Relaxed surfaces of BiNO4 (Pcca)

Miller indices refer to the conventional cell with roughly a = 5.7 Å, b = 9.4 Å, c = 5.7 Å. A slab's termination, or an adsorbate's site, needn't be the most stable one. Unless it was free, the lattice is the bulk crystal's, which may come from another functional.

A (010) slab (8 Bi, 8 N and 32 O atoms), relaxed in r2SCAN+rVV10:
48
Lattice="5.6597 0 0 0 5.6752 0 0 0 33.0636" pbc="T T F"
O 0 1.419 7.395
O 2.83 4.256 7.395
N 0 1.419 8.588
N 2.83 4.256 8.588
O 4.89 0.645 9.276
O 0.77 2.192 9.276
O 3.599 3.483 9.276
O 2.06 5.03 9.276
Bi 2.83 1.419 10.736
Bi 0 4.256 10.736
O 1.417 0.084 11.947
O 4.243 2.754 11.947
O 1.413 2.922 11.947
O 4.247 5.591 11.947
Bi 0 1.419 13.158
Bi 2.83 4.256 13.158
O 3.59 0.641 14.598
O 2.07 2.197 14.598
O 4.9 3.478 14.598
O 0.76 5.035 14.598
N 2.83 1.419 15.278
N 0 4.256 15.278
O 2.83 1.419 16.477
O 0 4.256 16.477
O 0 1.419 16.587
O 2.83 4.256 16.587
N 0 1.419 17.785
N 2.83 4.256 17.785
O 4.9 0.641 18.466
O 0.76 2.197 18.466
O 3.59 3.478 18.466
O 2.07 5.035 18.466
Bi 2.83 1.419 19.906
Bi 0 4.256 19.906
O 1.413 0.084 21.117
O 4.247 2.754 21.117
O 1.417 2.922 21.117
O 4.243 5.591 21.117
Bi 0 1.419 22.328
Bi 2.83 4.256 22.328
O 3.599 0.645 23.787
O 2.06 2.192 23.787
O 4.89 3.483 23.787
O 0.77 5.03 23.787
N 2.83 1.419 24.476
N 0 4.256 24.476
O 2.83 1.419 25.669
O 0 4.256 25.669

A (010) slab (12 Bi, 12 N and 48 O atoms), relaxed in r2SCAN+rVV10 with the first 28 atoms held:
72
Lattice="5.6597 0 0 0 5.6752 0 0 0 42.4773" pbc="T T F"
O 2.83 1.419 16.42
O 0 4.256 16.42
O 0 1.419 16.644
O 2.83 4.256 16.644
N 0 1.419 17.851
N 2.83 4.256 17.851
O 4.89 0.633 18.539
O 0.77 2.204 18.539
O 3.6 3.471 18.539
O 2.06 5.042 18.539
Bi 2.83 1.419 20.006
Bi 0 4.256 20.006
O 1.415 0.077 21.239
O 4.245 2.761 21.239
O 1.415 2.914 21.239
O 4.245 5.599 21.239
Bi 0 1.419 22.471
Bi 2.83 4.256 22.471
O 3.6 0.633 23.938
O 2.06 2.204 23.938
O 4.89 3.471 23.938
O 0.77 5.042 23.938
N 2.83 1.419 24.626
N 0 4.256 24.626
O 2.83 1.419 25.834
O 0 4.256 25.834
O 0 1.419 26.057
O 2.83 4.256 26.057
O 0 1.419 7.335
O 2.83 4.256 7.335
N 0 1.419 8.528
N 2.83 4.256 8.528
O 4.889 0.646 9.216
O 0.771 2.192 9.216
O 3.6 3.483 9.216
O 2.059 5.029 9.216
Bi 2.83 1.419 10.678
Bi 0 4.256 10.678
O 1.417 0.082 11.889
O 4.243 2.755 11.889
O 1.413 2.92 11.889
O 4.247 5.593 11.889
Bi 0 1.419 13.1
Bi 2.83 4.256 13.1
O 3.592 0.642 14.542
O 2.067 2.196 14.542
O 4.897 3.479 14.542
O 0.763 5.034 14.542
N 2.83 1.419 15.224
N 0 4.256 15.224
N 0 1.419 27.254
N 2.83 4.256 27.254
O 4.897 0.642 27.935
O 0.763 2.196 27.935
O 3.592 3.479 27.935
O 2.067 5.034 27.935
Bi 2.83 1.419 29.377
Bi 0 4.256 29.377
O 1.413 0.082 30.589
O 4.247 2.755 30.589
O 1.417 2.92 30.589
O 4.243 5.593 30.589
Bi 0 1.419 31.799
Bi 2.83 4.256 31.799
O 3.6 0.646 33.261
O 2.059 2.192 33.261
O 4.889 3.483 33.261
O 0.771 5.029 33.261
N 2.83 1.419 33.95
N 0 4.256 33.95
O 2.83 1.419 35.142
O 0 4.256 35.142
